Relaxed point defects in AgZn2AlSe4 (I-4)

Each is one defect in a periodic cell, named by the atoms that it adds and removes. Nearby atoms may have rearranged, and its site needn't be the most stable one. Unless it was free, the lattice is the bulk crystal's, which may come from another functional.

Se in place of one Al atom (Ag6Al5Se25Zn12, charge +1), relaxed in r2SCAN:
48
Lattice="2.8655 -8.5965 -5.7605 2.8655 8.5965 -5.7605 8.5965 -2.8655 5.7605" pbc="T T T"
Zn 5.681 -2.802 -8.666
Al 8.601 -0.014 -8.636
Zn 5.719 2.858 -8.64
Se 4.308 -1.326 -7.267
Se 10.066 -1.349 -7.275
Se 7.121 1.321 -7.291
Se 4.349 4.419 -7.289
Se 7.006 -4.306 -7.162
Zn 5.748 -0.021 -5.798
Zn 11.459 -0.011 -5.762
Zn 5.676 -5.773 -5.681
Ag 8.581 -2.838 -5.727
Se 4.271 1.325 -4.362
Se 7.202 4.409 -4.377
Se 12.798 -1.396 -4.255
Se 10.129 1.386 -4.253
Se 7.066 -7.133 -4.227
Se 4.376 -4.324 -4.228
Se 10.128 -4.337 -4.249
Se 7.042 -1.368 -4.231
Se 4.407 7.111 -4.244
Zn 8.603 -5.733 -2.881
Al 5.722 -2.861 -2.879
Al 11.469 -2.862 -2.895
Zn 8.661 -0.06 -2.921
Zn 2.803 -0.043 -2.867
Se 5.738 2.874 -2.855
Al 11.449 2.858 -2.884
Se 9.975 -7.274 -1.519
Se 7.22 -4.173 -1.536
Se 9.996 -1.565 -1.509
Se 4.268 -1.501 -1.527
Se 1.479 1.536 -1.506
Se 9.981 4.188 -1.52
Se 7.308 1.429 -1.421
Ag 5.783 -5.76 -0.08
Ag 11.44 0.033 -0.07
Ag 11.441 -5.748 -0.013
Zn 8.596 -2.876 0.009
Zn 2.856 -2.82 -0.038
Ag 5.736 -0.015 0.038
Zn 8.647 2.892 0.057
Se 9.909 -4.282 1.504
Se 7.3 -1.461 1.517
Se 9.95 1.457 1.535
Zn 5.777 -2.821 2.9
Al 8.603 0.01 2.903
Ag 8.599 -2.879 5.747

Ag in place of one Se atom (Ag7Al6Se23Zn12, charge +1), relaxed in r2SCAN:
48
Lattice="2.8655 -8.5965 -5.7605 2.8655 8.5965 -5.7605 8.5965 -2.8655 5.7605" pbc="T T T"
Zn 5.773 -2.868 -8.594
Zn 5.745 2.842 -8.622
Se 4.344 -1.353 -7.259
Se 10.041 -1.314 -7.282
Se 7.168 1.332 -7.284
Se 4.419 4.447 -7.263
Se 7.072 -4.462 -7.215
Ag 8.584 -2.881 -5.824
Zn 5.74 0.015 -5.776
Zn 11.469 -0.041 -5.775
Ag 2.911 2.931 -5.812
Zn 5.676 -5.801 -5.708
Ag 14.286 -2.875 -5.716
Ag 8.557 2.856 -5.651
Se 7.172 -7.235 -4.411
Se 7.028 -1.454 -4.264
Se 4.35 1.36 -4.262
Se 4.371 -4.35 -4.229
Se 10.052 -4.311 -4.183
Se 12.757 -1.398 -4.202
Se 6.981 4.315 -4.156
Se 4.403 7.114 -4.244
Se 10.102 1.327 -4.135
Al 5.765 -8.564 -2.946
Zn 8.497 -5.809 -2.886
Zn 8.578 -0.279 -2.852
Zn 2.858 -0.047 -2.857
Al 5.695 -2.893 -2.844
Al 11.454 -2.886 -2.831
Al 5.628 2.729 -2.773
Al 11.489 2.838 -2.846
Ag 8.099 2.248 -2.222
Se 9.901 4.179 -1.55
Se 9.965 -7.263 -1.504
Se 7.162 -4.244 -1.495
Se 1.403 1.492 -1.531
Se 10.002 -1.586 -1.408
Se 4.414 -1.395 -1.441
Ag 6.303 0.668 -0.901
Ag 11.43 -5.722 0.02
Zn 2.938 -2.775 -0.012
Zn 8.5 -2.884 0.056
Zn 8.696 2.975 0.293
Se 7.142 -1.289 1.33
Se 9.878 -4.259 1.545
Se 9.968 1.431 1.572
Zn 5.671 -2.723 2.754
Al 8.528 -0.034 2.869

Ag in place of one Se atom (Ag7Al6Se23Zn12, charge +3), loosely relaxed in r2SCAN:
48
Lattice="2.8655 -8.5965 -5.7605 2.8655 8.5965 -5.7605 8.5965 -2.8655 5.7605" pbc="T T T"
Zn 5.734 -2.786 -8.546
Se 9.997 -1.323 -7.304
Se 7.133 1.346 -7.324
Se 4.351 4.356 -7.274
Se 7.103 -4.32 -7.18
Se 4.352 -1.346 -7.182
Zn 5.667 -5.751 -5.773
Zn 5.833 0.003 -5.826
Ag 2.853 -2.876 -5.708
Ag 8.642 -2.785 -5.665
Ag 3.151 2.871 -5.531
Se 7.067 -7.063 -4.265
Se 10.142 1.288 -4.278
Se 6.931 4.448 -4.343
Se 4.352 7.135 -4.28
Se 4.406 -4.341 -4.242
Se 7.045 -1.371 -4.177
Se 12.763 -1.402 -4.231
Se 10.111 -4.291 -4.13
Se 4.512 1.222 -4.098
Al 5.057 3.359 -3.391
Zn 9.017 -0.564 -3.152
Al 5.714 -8.563 -2.952
Ag 8.127 2.498 -3.038
Zn 2.886 -5.739 -2.937
Al 5.731 -2.916 -2.856
Al 11.469 2.764 -2.864
Zn 8.565 -5.76 -2.814
Al 11.526 -2.866 -2.776
Zn 2.73 -0.024 -2.836
Se 4.295 -1.463 -1.58
Se 9.821 4.067 -1.572
Se 9.995 -7.247 -1.488
Se 7.231 -4.175 -1.481
Se 1.405 1.493 -1.467
Se 10.155 -1.53 -1.313
Zn 2.764 -2.667 -0.196
Zn 8.661 -8.707 -0.122
Ag 5.718 -5.726 -0.092
Zn 8.627 -2.906 0.031
Ag 11.33 5.675 -0.015
Ag 5.542 -0.238 0.266
Zn 8.936 3.155 0.455
Se 7.323 -1.501 1.539
Se 9.878 -4.322 1.561
Se 10.02 1.413 1.604
Zn 5.664 -2.741 2.855
Al 8.575 -0.001 2.943

Ag in place of one Se atom (Ag7Al6Se23Zn12, charge -1), relaxed in r2SCAN:
48
Lattice="2.8655 -8.5965 -5.7605 2.8655 8.5965 -5.7605 8.5965 -2.8655 5.7605" pbc="T T T"
Al 8.586 -0.014 -8.632
Zn 5.91 -2.932 -8.5
Se 10.075 -1.377 -7.308
Se 4.319 -1.341 -7.306
Se 7.111 1.329 -7.274
Se 4.383 4.517 -7.349
Zn 5.781 -5.787 -5.766
Ag 8.634 -2.982 -5.842
Zn 5.657 -0.016 -5.802
Se 7.012 -1.481 -4.389
Se 4.267 1.386 -4.392
Se 10.165 1.382 -4.354
Se 6.99 4.417 -4.37
Se 4.431 -4.34 -4.253
Se 7.084 -7.182 -4.232
Se 12.798 -1.406 -4.228
Se 4.37 7.129 -4.235
Se 10.085 -4.234 -4.064
Zn 8.298 0.166 -3.149
Al 5.889 2.62 -3.114
Zn 2.875 -5.714 -2.895
Al 5.71 -2.821 -2.872
Zn 2.882 -0.004 -2.873
Zn 8.597 5.635 -2.936
Zn 8.518 -5.708 -2.836
Al 11.418 -2.755 -2.777
Se 9.86 -1.345 -1.583
Ag 7.77 2.073 -1.626
Se 4.416 3.973 -1.552
Se 9.781 3.951 -1.577
Se 9.996 -7.296 -1.525
Se 7.173 -4.136 -1.489
Se 4.441 -1.322 -1.462
Se 1.433 1.376 -1.375
Zn 2.915 -2.691 -0.092
Ag 11.392 0.172 -0.13
Zn 8.616 -8.649 -0.036
Ag 5.7 -5.699 -0.001
Ag 11.456 -5.74 -0.006
Zn 8.609 -2.759 -0.023
Ag 6.287 0.52 0.006
Ag 11.219 5.501 -0.039
Zn 8.028 2.251 0.826
Se 9.925 -4.216 1.481
Se 7.251 -1.48 1.555
Se 10.072 1.389 1.784
Al 8.554 -5.704 2.798
Al 8.647 -0.117 2.985

Ag in place of one Se atom (Ag7Al6Se23Zn12, charge -3), loosely relaxed in r2SCAN:
48
Lattice="2.8655 -8.5965 -5.7605 2.8655 8.5965 -5.7605 8.5965 -2.8655 5.7605" pbc="T T T"
Zn 5.76 -2.892 -8.581
Al 8.553 0.03 -8.646
Zn 5.712 2.893 -8.598
Se 7.039 -4.454 -7.265
Se 10.07 -1.314 -7.32
Se 4.363 4.534 -7.313
Se 4.411 -1.327 -7.226
Se 7.12 1.365 -7.229
Ag 8.696 -3.014 -5.904
Zn 5.713 -5.807 -5.729
Zn 5.714 0.032 -5.671
Zn 11.404 0.052 -5.73
Ag 2.885 3.05 -5.74
Se 7.074 -1.536 -4.394
Se 6.97 4.52 -4.415
Se 7.083 -7.253 -4.323
Se 4.398 1.489 -4.263
Se 4.383 -4.361 -4.222
Se 10.191 -4.209 -4.151
Se 12.806 -1.359 -4.221
Se 10.079 1.355 -4.201
Se 4.331 7.165 -4.236
Zn 8.579 -5.719 -3.007
Zn 2.885 0.081 -2.951
Zn 8.586 5.657 -2.959
Al 5.738 -2.832 -2.923
Al 11.542 -2.84 -2.786
Al 5.891 2.911 -2.805
Zn 8.16 -0.313 -2.445
Ag 7.949 2.114 -1.783
Se 9.945 -7.287 -1.559
Se 7.212 -4.179 -1.555
Se 4.397 -1.333 -1.565
Se 9.826 4.026 -1.578
Se 1.395 1.451 -1.474
Se 10.153 -1.553 -1.408
Ag 6.449 0.177 -0.576
Ag 11.465 -5.782 -0.072
Zn 2.902 -2.624 -0.11
Ag 11.246 5.595 -0.056
Zn 8.656 -2.851 -0.008
Ag 5.757 -5.661 0.074
Zn 7.587 2.028 0.748
Se 9.972 -4.274 1.495
Se 7.264 -1.523 1.514
Se 9.932 1.514 1.628
Al 8.539 -5.708 2.806
Al 8.6 -0.032 2.861

Ag in place of one Se atom (Ag7Al6Se23Zn12, charge +2, atomic moments summing to 0.5 μB), loosely relaxed in r2SCAN:
48
Lattice="2.8655 -8.5965 -5.7605 2.8655 8.5965 -5.7605 8.5965 -2.8655 5.7605" pbc="T T T"
Zn 5.783 -2.843 -8.6
Se 4.369 -1.344 -7.258
Se 10.031 -1.305 -7.277
Se 7.142 1.369 -7.258
Se 4.38 4.398 -7.275
Se 7.108 -4.405 -7.22
Zn 5.671 -5.752 -5.766
Ag 2.875 -2.848 -5.756
Ag 8.575 -2.832 -5.767
Zn 5.74 0.041 -5.79
Ag 2.894 2.896 -5.797
Ag 8.535 2.878 -5.624
Se 4.389 -4.336 -4.255
Se 4.377 1.393 -4.267
Se 6.99 4.479 -4.273
Se 4.387 7.15 -4.254
Se 7.058 -7.076 -4.25
Se 10.083 -4.3 -4.206
Se 7.018 -1.398 -4.245
Se 12.786 -1.396 -4.228
Se 10.179 1.348 -4.242
Zn 8.822 -0.364 -3.081
Al 5.593 2.969 -2.977
Al 5.714 -8.549 -2.893
Zn 2.895 -5.74 -2.897
Al 5.726 -2.908 -2.872
Zn 2.821 0.034 -2.912
Zn 8.567 -5.733 -2.835
Al 11.503 -2.887 -2.848
Ag 8.073 2.292 -2.664
Se 4.289 -1.459 -1.592
Se 9.884 4.118 -1.583
Se 9.994 -7.241 -1.507
Se 7.163 -4.226 -1.474
Se 1.428 1.493 -1.496
Se 10.039 -1.596 -1.44
Zn 8.664 -8.668 -0.072
Zn 2.832 -2.715 -0.114
Zn 8.575 -2.93 0.002
Ag 11.373 5.687 -0.01
Ag 5.543 -0.207 0.233
Zn 8.848 3.084 0.336
Se 9.922 -4.271 1.521
Se 7.325 -1.467 1.516
Se 10.001 1.433 1.57
Zn 5.683 -2.73 2.838
Al 8.666 -5.766 2.886
Al 8.594 0.012 2.925

Ag in place of one Se atom (Ag7Al6Se23Zn12, charge -2, atomic moments summing to 0.5 μB), relaxed in r2SCAN:
48
Lattice="2.8655 -8.5965 -5.7605 2.8655 8.5965 -5.7605 8.5965 -2.8655 5.7605" pbc="T T T"
Zn 5.802 -2.88 -8.552
Zn 5.727 2.868 -8.619
Se 10.076 -1.336 -7.321
Se 4.378 4.513 -7.324
Se 7.116 -4.47 -7.249
Se 4.373 -1.324 -7.235
Se 7.129 1.348 -7.242
Ag 8.673 -2.949 -5.838
Zn 11.431 0.016 -5.756
Zn 5.739 -5.817 -5.746
Zn 5.718 0.015 -5.706
Ag 8.6 2.894 -5.67
Se 6.967 4.459 -4.37
Se 7.114 -7.246 -4.324
Se 7.066 -1.49 -4.328
Se 4.351 1.446 -4.295
Se 4.401 -4.37 -4.24
Se 12.781 -1.381 -4.207
Se 10.097 1.324 -4.219
Se 4.352 7.16 -4.236
Se 10.148 -4.24 -4.129
Al 5.715 -8.572 -2.892
Zn 8.549 -5.72 -2.948
Al 5.728 -2.861 -2.905
Zn 2.882 0.027 -2.916
Al 5.821 2.82 -2.885
Al 11.474 -2.826 -2.779
Zn 8.266 -0.078 -2.649
Ag 7.94 2.25 -1.745
Se 9.963 -7.301 -1.563
Se 9.838 4.059 -1.592
Se 7.18 -4.201 -1.52
Se 4.423 -1.353 -1.523
Se 1.407 1.419 -1.459
Se 10.018 -1.508 -1.444
Ag 6.387 0.359 -0.619
Ag 11.459 -5.791 -0.058
Zn 2.9 -2.668 -0.083
Zn 8.614 -2.868 0.01
Ag 11.454 0.158 -0.042
Ag 11.253 5.6 -0.02
Zn 7.72 2.036 0.79
Se 9.956 -4.279 1.493
Se 7.237 -1.47 1.462
Se 9.997 1.472 1.678
Al 8.543 -5.725 2.811
Zn 5.733 -2.907 2.778
Al 8.62 -0.069 2.879

Ag in place of one Zn atom (Ag7Al6Se24Zn11, charge -1), relaxed in r2SCAN:
48
Lattice="2.8655 -8.5965 -5.7605 2.8655 8.5965 -5.7605 8.5965 -2.8655 5.7605" pbc="T T T"
Ag 5.728 2.854 -8.652
Zn 5.724 -2.851 -8.639
Al 8.593 -0.018 -8.609
Se 7.145 -4.404 -7.315
Se 10.082 -1.359 -7.298
Se 4.33 -1.314 -7.296
Se 7.222 1.252 -7.188
Se 4.244 4.486 -7.196
Zn 5.76 -5.691 -5.752
Ag 8.594 -2.865 -5.771
Zn 5.767 -0.023 -5.77
Zn 5.69 5.756 -5.767
Zn 11.437 -0.044 -5.74
Se 4.495 -4.238 -4.324
Se 12.701 -1.506 -4.325
Se 4.413 1.375 -4.258
Se 7.054 4.353 -4.27
Se 7.048 -7.143 -4.241
Se 10.075 -4.387 -4.237
Se 7.105 -1.375 -4.223
Se 10.159 1.401 -4.223
Se 4.391 7.141 -4.235
Zn 8.575 -5.78 -2.863
Al 5.765 -2.858 -2.902
Al 11.428 -2.89 -2.92
Zn 2.877 -0.004 -2.881
Zn 8.625 0.017 -2.875
Al 5.743 2.864 -2.913
Al 11.453 2.889 -2.84
Se 9.976 -7.295 -1.489
Se 7.216 -4.197 -1.514
Se 4.27 -1.545 -1.524
Se 9.992 -1.548 -1.515
Se 7.205 1.544 -1.524
Se 1.498 1.554 -1.519
Se 9.947 4.21 -1.521
Ag 5.762 -5.723 0.021
Ag 11.45 -5.707 -0.02
Zn 8.599 -2.864 0.001
Ag 5.726 0.002 -0.013
Ag 11.447 -0.011 0.017
Zn 8.583 2.875 0.009
Se 9.92 -4.248 1.526
Se 7.268 -1.466 1.516
Se 9.907 1.476 1.531
Zn 5.724 -2.87 2.869
Al 8.59 -0.002 2.898
Ag 8.613 -2.871 5.717

Ag in place of one Al atom (Ag7Al5Se24Zn12, charge -2), loosely relaxed in r2SCAN:
48
Lattice="2.8655 -8.5965 -5.7605 2.8655 8.5965 -5.7605 8.5965 -2.8655 5.7605" pbc="T T T"
Zn 5.766 -2.892 -8.554
Al 8.586 0.003 -8.631
Zn 5.695 2.863 -8.567
Se 4.309 -1.343 -7.321
Se 10.095 -1.314 -7.29
Se 7.101 1.301 -7.249
Se 4.327 4.44 -7.248
Se 7.055 -4.268 -7.122
Zn 5.717 -5.645 -5.757
Ag 2.877 -2.869 -5.766
Ag 8.619 -2.794 -5.714
Zn 5.628 -0.022 -5.744
Se 4.247 1.303 -4.371
Se 7.204 4.461 -4.357
Se 10.161 -4.366 -4.293
Se 7.033 -7.117 -4.244
Se 4.347 -4.345 -4.181
Se 7.031 -1.36 -4.228
Se 12.799 -1.392 -4.244
Se 10.119 1.365 -4.24
Se 4.405 7.121 -4.227
Zn 2.841 -0.004 -2.986
Zn 8.615 -5.733 -2.93
Al 11.455 -2.894 -2.915
Al 5.716 -2.84 -2.885
Al 11.426 2.847 -2.87
Ag 5.735 2.858 -2.893
Zn 8.571 -0.005 -2.814
Se 7.223 -4.191 -1.569
Se 9.985 -1.595 -1.563
Se 4.237 -1.491 -1.566
Se 9.999 -7.272 -1.534
Se 1.497 1.534 -1.504
Se 9.984 4.195 -1.511
Se 7.312 1.4 -1.393
Ag 11.404 -0.004 -0.062
Zn 8.597 -8.589 0.001
Ag 5.753 -5.729 -0.036
Zn 8.591 -2.872 -0.015
Zn 2.948 -2.824 0.017
Ag 0.019 -0.012 -0.011
Ag 5.715 -0.033 0.025
Zn 8.643 2.765 -0.014
Se 9.87 -4.311 1.494
Se 7.332 -1.452 1.53
Se 9.988 1.479 1.561
Zn 5.754 -2.854 2.809
Al 8.656 0.006 2.888

Ag in place of one Al atom (Ag7Al5Se24Zn12, charge -1, atomic moments summing to 0.7 μB), relaxed in r2SCAN:
48
Lattice="2.8655 -8.5965 -5.7605 2.8655 8.5965 -5.7605 8.5965 -2.8655 5.7605" pbc="T T T"
Zn 5.766 -2.877 -8.575
Al 8.588 -0.001 -8.63
Zn 5.702 2.862 -8.582
Se 4.306 -1.354 -7.317
Se 10.089 -1.325 -7.283
Se 7.108 1.311 -7.252
Se 4.335 4.427 -7.25
Se 7.069 -4.264 -7.123
Zn 5.718 -5.67 -5.755
Ag 2.866 -2.872 -5.763
Zn 5.635 -0.016 -5.782
Ag 8.612 -2.793 -5.691
Se 10.159 -4.367 -4.284
Se 4.263 1.282 -4.34
Se 7.203 4.474 -4.343
Se 7.038 -7.121 -4.24
Se 4.353 -4.348 -4.201
Se 7.017 -1.362 -4.241
Se 12.8 -1.388 -4.245
Se 10.116 1.367 -4.236
Se 4.405 7.12 -4.232
Zn 2.819 -0.028 -2.967
Zn 8.606 -5.734 -2.916
Al 5.702 -2.853 -2.886
Al 11.464 -2.89 -2.919
Al 11.429 2.847 -2.863
Ag 5.725 2.877 -2.92
Zn 8.586 -0.014 -2.836
Se 7.21 -4.183 -1.562
Se 4.244 -1.488 -1.562
Se 9.992 -7.268 -1.533
Se 10 -1.585 -1.545
Se 1.498 1.531 -1.509
Se 9.984 4.194 -1.506
Se 7.291 1.408 -1.416
Zn 8.597 -8.592 0
Ag 5.754 -5.726 -0.026
Zn 8.589 -2.873 -0.014
Zn 2.935 -2.82 0.003
Ag 0.015 -0.008 -0.006
Ag 5.72 -0.026 0.029
Ag 11.428 -0.012 -0.041
Zn 8.639 2.771 -0.016
Se 9.866 -4.311 1.492
Se 7.33 -1.44 1.52
Se 9.993 1.474 1.556
Zn 5.772 -2.841 2.823
Al 8.649 0.011 2.896

Zn in place of one Se atom (Ag6Al6Se23Zn13, charge +2), relaxed in r2SCAN:
48
Lattice="2.8655 -8.5965 -5.7605 2.8655 8.5965 -5.7605 8.5965 -2.8655 5.7605" pbc="T T T"
Zn 5.842 -2.872 -8.568
Se 4.39 -1.345 -7.265
Se 10.012 -1.291 -7.281
Se 7.145 1.384 -7.258
Se 4.394 4.412 -7.294
Se 7.168 -4.467 -7.237
Zn 5.681 -5.753 -5.783
Ag 8.581 -2.851 -5.781
Ag 2.884 -2.824 -5.753
Zn 5.73 0.06 -5.792
Ag 2.918 2.928 -5.807
Ag 8.542 2.918 -5.632
Se 7.058 -7.085 -4.26
Se 4.393 -4.337 -4.273
Se 7.014 -1.412 -4.272
Se 4.381 1.401 -4.272
Se 6.977 4.491 -4.311
Se 4.358 7.164 -4.273
Se 10.089 -4.282 -4.185
Se 12.754 -1.376 -4.231
Se 10.099 1.361 -4.203
Zn 8.805 -0.426 -3.087
Al 5.711 2.882 -2.961
Al 5.694 -8.541 -2.907
Zn 2.904 -5.738 -2.913
Al 5.723 -2.908 -2.887
Zn 2.825 0.041 -2.929
Zn 8.572 -5.752 -2.846
Al 11.505 -2.876 -2.823
Zn 8.081 2.289 -2.574
Se 4.288 -1.455 -1.616
Se 9.811 4.057 -1.619
Se 9.993 -7.233 -1.494
Se 7.172 -4.223 -1.498
Se 1.419 1.475 -1.489
Se 10.04 -1.579 -1.42
Zn 8.626 -8.637 -0.07
Zn 2.844 -2.698 -0.111
Zn 8.561 -2.927 -0.005
Ag 11.308 5.682 -0.026
Ag 5.532 -0.232 0.226
Zn 8.945 3.154 0.462
Se 9.903 -4.271 1.516
Se 7.321 -1.469 1.525
Se 10.03 1.419 1.608
Zn 5.631 -2.714 2.799
Al 8.665 -5.772 2.883
Al 8.589 0.006 2.943

Zn in place of one Se atom (Ag6Al6Se23Zn13, charge +4), loosely relaxed in r2SCAN:
48
Lattice="2.8655 -8.5965 -5.7605 2.8655 8.5965 -5.7605 8.5965 -2.8655 5.7605" pbc="T T T"
Zn 5.688 -2.822 -8.536
Se 9.94 -1.31 -7.269
Se 7.072 1.301 -7.348
Se 7.068 -4.332 -7.171
Se 4.325 -1.353 -7.205
Se 4.379 4.3 -7.23
Zn 5.649 -5.766 -5.772
Zn 5.786 -0.023 -5.828
Ag 2.871 -2.877 -5.701
Ag 14.255 -2.874 -5.658
Ag 8.604 -2.827 -5.66
Ag 3.147 2.857 -5.48
Se 7.05 -7.073 -4.263
Se 6.941 4.404 -4.269
Se 4.372 7.056 -4.277
Se 4.396 -4.354 -4.237
Se 7.023 -1.39 -4.198
Se 12.697 -1.38 -4.231
Se 10.099 1.292 -4.167
Se 10.088 -4.29 -4.133
Se 4.503 1.184 -4.09
Zn 8.611 2.992 -3.393
Al 4.99 3.317 -3.373
Zn 8.929 -0.599 -3.075
Al 5.691 -8.569 -2.974
Zn 2.876 -5.755 -2.962
Al 5.723 -2.927 -2.866
Zn 8.564 -5.774 -2.834
Al 11.484 -2.868 -2.768
Zn 2.731 -0.034 -2.833
Al 11.561 2.757 -2.809
Se 4.319 -1.457 -1.577
Se 9.829 4.061 -1.571
Se 9.997 -7.231 -1.49
Se 7.253 -4.165 -1.492
Se 1.397 1.475 -1.464
Se 10.147 -1.526 -1.279
Ag 5.749 -5.797 -0.252
Zn 2.779 -2.658 -0.251
Zn 8.678 -8.717 -0.186
Zn 8.634 -2.92 0.051
Ag 5.516 -0.254 0.311
Zn 8.897 3.137 0.477
Se 7.332 -1.489 1.537
Se 9.894 -4.34 1.57
Se 10.003 1.401 1.595
Zn 5.656 -2.597 2.868
Al 8.575 -0.001 2.957

Zn in place of one Se atom (Ag6Al6Se23Zn13, charge -2), relaxed in r2SCAN:
48
Lattice="2.8655 -8.5965 -5.7605 2.8655 8.5965 -5.7605 8.5965 -2.8655 5.7605" pbc="T T T"
Zn 5.711 -2.786 -8.601
Zn 5.721 2.856 -8.629
Se 6.996 -4.362 -7.299
Se 10.076 -1.34 -7.331
Se 7.131 1.335 -7.252
Se 4.385 4.513 -7.326
Se 4.364 -1.297 -7.202
Ag 8.637 -2.962 -5.871
Zn 5.728 -5.76 -5.743
Zn 5.754 0.028 -5.653
Ag 8.596 2.866 -5.672
Se 6.981 4.513 -4.44
Se 7.1 -7.19 -4.301
Se 7.102 -1.493 -4.313
Se 12.821 -1.431 -4.256
Se 10.183 1.314 -4.315
Se 4.372 1.485 -4.285
Se 4.339 7.195 -4.288
Se 4.405 -4.348 -4.204
Se 10.121 -4.259 -4.142
Al 5.714 -8.579 -2.903
Zn 8.545 -5.708 -2.905
Al 5.752 -2.821 -2.887
Zn 2.929 0.074 -2.893
Al 11.383 2.84 -2.939
Al 5.764 3.038 -2.908
Zn 8.559 5.62 -2.919
Al 11.5 -2.851 -2.807
Zn 8.474 -0.036 -2.686
Zn 7.449 1.849 -1.816
Se 10.007 -7.281 -1.577
Se 9.674 3.862 -1.586
Se 7.183 -4.188 -1.491
Se 10.063 -1.561 -1.457
Se 4.475 -1.292 -1.496
Se 1.419 1.424 -1.415
Ag 11.167 5.485 -0.189
Zn 2.917 -2.612 -0.142
Ag 11.484 0.12 -0.067
Ag 6.399 0.315 -0.06
Zn 8.635 -8.608 -0.045
Ag 11.45 -5.766 -0.006
Zn 8.659 -2.891 0.009
Zn 7.95 2.263 0.521
Se 9.959 -4.267 1.563
Se 7.309 -1.562 1.576
Se 9.985 1.458 1.631
Al 8.656 -0.067 2.908

Zn in place of one Se atom (Ag6Al6Se23Zn13, charge -4), loosely relaxed in r2SCAN:
48
Lattice="2.8655 -8.5965 -5.7605 2.8655 8.5965 -5.7605 8.5965 -2.8655 5.7605" pbc="T T T"
Zn 5.836 -2.851 -8.568
Zn 5.665 2.82 -8.52
Se 4.419 -1.306 -7.254
Se 10.178 -1.204 -7.283
Se 4.336 4.481 -7.253
Se 7.138 -4.389 -7.247
Se 7.148 1.366 -7.155
Ag 8.843 -2.935 -5.917
Zn 5.806 -5.735 -5.756
Ag 2.9 -2.864 -5.808
Ag 3.014 -8.404 -5.636
Zn 5.723 0.023 -5.639
Se 6.942 -1.719 -4.453
Se 4.258 1.424 -4.355
Se 7.154 -7.223 -4.339
Se 4.292 -4.483 -4.257
Se 10.214 -4.331 -4.207
Se 12.757 -1.36 -4.189
Se 4.455 7.187 -4.187
Se 10.078 1.417 -4.127
Se 6.995 4.396 -4.15
Zn 8.588 -5.737 -2.974
Zn 2.849 -0.009 -2.994
Al 5.608 -2.965 -2.95
Al 5.766 -8.507 -2.835
Al 11.489 -2.894 -2.82
Al 5.71 2.466 -2.569
Zn 7.891 -0.46 -2.491
Zn 7.842 1.742 -1.903
Se 10.028 -7.252 -1.593
Se 7.161 -4.209 -1.577
Se 4.218 -1.548 -1.616
Se 1.529 1.591 -1.587
Se 10.016 -1.629 -1.514
Se 10.188 4.438 -1.493
Ag 5.952 0.46 -0.782
Ag 11.323 0.102 -0.096
Zn 8.598 2.827 -0.073
Zn 2.981 -2.833 0.045
Zn 8.545 -2.83 -0.007
Zn 8.59 -8.374 0.075
Ag 5.759 -5.595 0.149
Se 7.206 -1.316 1.37
Se 9.894 -4.283 1.451
Se 10.029 1.585 1.601
Zn 5.8 -2.843 2.782
Al 8.645 0.028 2.773
Al 8.547 -5.676 2.885

Zn in place of one Se atom (Ag6Al6Se23Zn13, charge +1, atomic moments summing to 0.5 μB), relaxed in r2SCAN:
48
Lattice="2.8655 -8.5965 -5.7605 2.8655 8.5965 -5.7605 8.5965 -2.8655 5.7605" pbc="T T T"
Zn 5.792 -2.795 -8.633
Se 4.389 -1.327 -7.264
Se 10.068 -1.281 -7.319
Se 7.153 1.365 -7.314
Se 4.401 4.445 -7.324
Se 7.085 -4.328 -7.242
Zn 5.713 -5.716 -5.777
Ag 2.874 -2.831 -5.763
Ag 8.606 -2.793 -5.796
Zn 5.759 0.067 -5.775
Ag 2.919 2.957 -5.838
Se 7.119 -7.095 -4.314
Se 4.42 -4.31 -4.262
Se 10.116 -4.297 -4.25
Se 12.802 -1.389 -4.269
Se 4.383 1.439 -4.28
Se 7.041 4.397 -4.305
Se 4.395 7.182 -4.31
Se 7.091 -1.34 -4.235
Se 10.091 1.359 -4.235
Al 5.741 -8.555 -2.939
Zn 2.894 -5.727 -2.927
Zn 8.601 -5.727 -2.878
Al 11.533 -2.883 -2.88
Al 5.764 -2.849 -2.909
Zn 2.852 0.044 -2.931
Al 11.456 2.822 -2.9
Al 5.628 2.999 -2.927
Zn 8.773 -0.209 -2.839
Zn 7.219 1.434 -1.714
Se 4.317 -1.447 -1.579
Se 9.852 4.108 -1.604
Se 9.991 -7.238 -1.51
Se 7.215 -4.183 -1.532
Se 1.459 1.513 -1.498
Se 10.106 -1.623 -1.437
Zn 2.896 -2.768 -0.06
Ag 11.336 5.664 -0.105
Zn 8.595 -8.587 -0.007
Ag 5.737 -5.706 -0.008
Zn 8.609 -2.904 0.003
Ag 5.786 -0.038 0.013
Zn 8.834 3.025 0.263
Se 9.911 -4.272 1.534
Se 7.317 -1.464 1.515
Se 10.003 1.438 1.571
Zn 5.666 -2.805 2.82
Al 8.599 0.009 2.928
